Relaxed surfaces of Sc6SbS4 (Cmcm)

Miller indices refer to the conventional cell with roughly a = 3.8 Å, b = 12.1 Å, c = 18.7 Å. A slab's termination, or an adsorbate's site, needn't be the most stable one. Unless it was free, the lattice is the bulk crystal's, which may come from another functional.

A (013) slab (32 S, 8 Sb and 48 Sc atoms), relaxed in r2SCAN+rVV10 with the first 40 atoms held:
88
Lattice="3.7579 0 0 0 40.7138 0 0 0 25.8246" pbc="T T F"
Sc 0 20.963 10.989
Sb 1.879 0.777 11.077
Sc 0 25.034 11.189
S 1.879 26.767 11.309
Sc 0 15.001 11.366
Sc 1.879 18.127 11.424
Sc 0 28.535 11.44
S 1.879 30.364 11.439
Sc 1.879 11.841 11.532
Sc 0 32.198 11.532
Sc 1.879 5.555 11.641
S 1.879 34.032 11.626
Sc 0 35.861 11.625
Sc 0 8.68 11.699
S 1.879 37.628 11.756
Sc 0 39.362 11.876
Sb 1.879 22.905 11.988
Sc 0 2.718 12.075
S 0 19.233 12.765
S 1.879 16.064 12.855
S 0 12.984 12.97
S 1.879 9.815 13.06
Sc 1.879 26.33 13.749
Sb 0 6.143 13.837
Sc 1.879 30.4 13.949
Sc 1.879 20.368 14.126
S 0 32.134 14.068
Sc 0 23.493 14.184
Sc 1.879 33.901 14.2
S 0 35.73 14.198
Sc 0 17.207 14.292
Sc 1.879 37.564 14.292
Sc 1.879 0.514 14.384
Sc 0 10.921 14.4
S 0 39.398 14.386
S 0 2.281 14.516
Sc 1.879 14.047 14.458
Sc 1.879 4.014 14.635
Sb 0 28.271 14.748
Sc 1.879 8.085 14.835
S 1.879 39.736 7.513
S 0 2.388 7.618
Sc 1.879 15.57 8.263
S 0 21.432 8.381
Sc 1.879 19.736 8.61
S 0 24.963 8.567
Sb 0 35.986 8.591
Sc 0 0.138 8.656
Sc 0 12.812 8.665
S 0 28.581 8.672
Sc 1.879 9.569 8.768
S 0 32.154 8.806
Sc 0 6.644 8.9
Sc 1.879 26.736 8.881
Sc 1.879 23.141 9.048
Sc 1.879 30.373 9.022
Sc 1.879 3.146 9.064
Sc 1.879 33.935 9.122
Sc 1.879 38.01 9.241
Sb 0 17.524 9.258
S 1.879 13.854 10.012
S 0 10.713 10.083
S 0 4.494 10.285
S 1.879 7.617 10.288
S 0 21.431 15.536
S 1.879 24.554 15.54
S 1.879 18.335 15.741
S 0 15.194 15.812
Sb 1.879 11.524 16.567
Sc 0 31.752 16.584
Sc 0 35.826 16.702
Sc 0 5.907 16.777
Sc 0 25.902 16.761
Sc 0 39.389 16.803
Sc 0 2.312 16.944
Sc 1.879 22.404 16.925
S 1.879 37.607 17.019
Sc 0 19.479 17.056
S 1.879 0.468 17.152
Sc 0 9.312 17.215
Sc 1.879 16.236 17.16
Sc 1.879 28.91 17.168
Sb 1.879 33.776 17.233
S 1.879 4.086 17.258
S 1.879 7.616 17.443
Sc 0 13.478 17.562
S 1.879 26.66 18.207
S 0 30.026 18.312

A (132) slab (32 S, 8 Sb and 48 Sc atoms), relaxed in r2SCAN+rVV10:
88
Lattice="8.2576 0 0 -3.1271 19.4134 0 0 0 25.333" pbc="T T F"
S 0.565 2.07 7.372
Sc 6.589 2.744 8.098
Sc -0.848 17.248 8.127
S 4.962 17.88 8.262
Sb 4.185 4.408 8.38
S -0.869 11.31 8.498
Sb 4.022 13.755 8.518
Sc 1.288 4.09 8.582
S 0.784 6.557 8.64
S 2.47 9.726 8.556
S 5.715 8.205 8.657
Sc 1.596 12.059 8.691
Sc 3.27 7.291 8.899
Sc -0.024 8.973 8.937
Sc 4.895 10.681 8.914
Sc 2.526 18.505 8.876
Sc 6.612 5.857 8.968
Sc -1.458 13.649 9.057
S 0.036 19.334 9.077
Sc 0.671 0.604 9.519
Sc 1.569 15.271 9.471
S 6.462 1.171 10.041
S -0.855 15.807 10.101
Sc 4.055 1.86 10.411
Sc 4.951 16.416 10.431
S 2.48 17.124 10.95
Sc 7.081 3.299 11.239
Sc -0.938 11.304 11.207
Sb 1.689 3.332 11.289
Sc 2.36 9.933 11.272
Sc -0.022 17.839 11.328
Sc 4.103 5.012 11.405
Sc 0.757 6.481 11.355
S 3.187 7.403 11.377
Sc 5.698 8.152 11.356
S -0.069 8.939 11.417
S 4.87 10.548 11.394
Sb 1.473 13.015 11.373
Sc 4.376 12.99 11.399
S 6.534 5.741 11.466
S -2.517 18.5 11.733
Sc 3.285 19.252 12.211
Sc -0.949 14.517 12.256
S 3.954 0.459 12.632
S 4.865 15.07 12.701
Sc 1.511 1.012 13.077
Sc 2.408 15.69 13.122
S -0.049 16.442 13.6
Sc 4.443 2.539 13.934
S 3.95 4.98 13.939
S 0.631 6.59 13.916
S 2.285 9.787 13.867
Sc 4.716 10.517 13.928
Sb 7.347 2.513 13.96
Sc 3.122 7.376 13.977
S 5.632 8.126 13.956
Sc -0.195 9.047 13.979
Sb -1.127 12.197 14.044
Sc -2.543 17.103 14.005
Sc 1.5 4.225 14.126
Sc 6.459 5.596 14.062
Sc 1.739 12.229 14.094
S 3.212 17.818 14.383
Sc 4.764 13.668 14.922
Sc 0.742 18.526 14.902
S -1.71 19.136 15.232
S 2.358 14.358 15.292
Sc -0.109 14.925 15.814
Sc 7.25 0.258 15.862
Sc 2.02 1.88 16.276
S 5.657 15.608 16.256
Sc 3.924 4.847 16.419
Sc 0.585 6.556 16.396
Sc 5.549 8.238 16.434
Sc 2.207 9.672 16.365
Sc 3.167 16.437 16.457
Sc 7.224 3.469 16.642
S 3.105 7.324 16.676
S -0.222 8.972 16.693
Sb 4.797 1.774 16.815
S 1.431 4.219 16.835
S 6.349 5.803 16.777
Sc -0.727 11.439 16.751
Sb 4.634 11.121 16.953
S 0.73 17.062 17.071
Sc 2.23 12.785 17.235
Sc -1.718 17.694 17.206
S -0.003 13.458 17.961
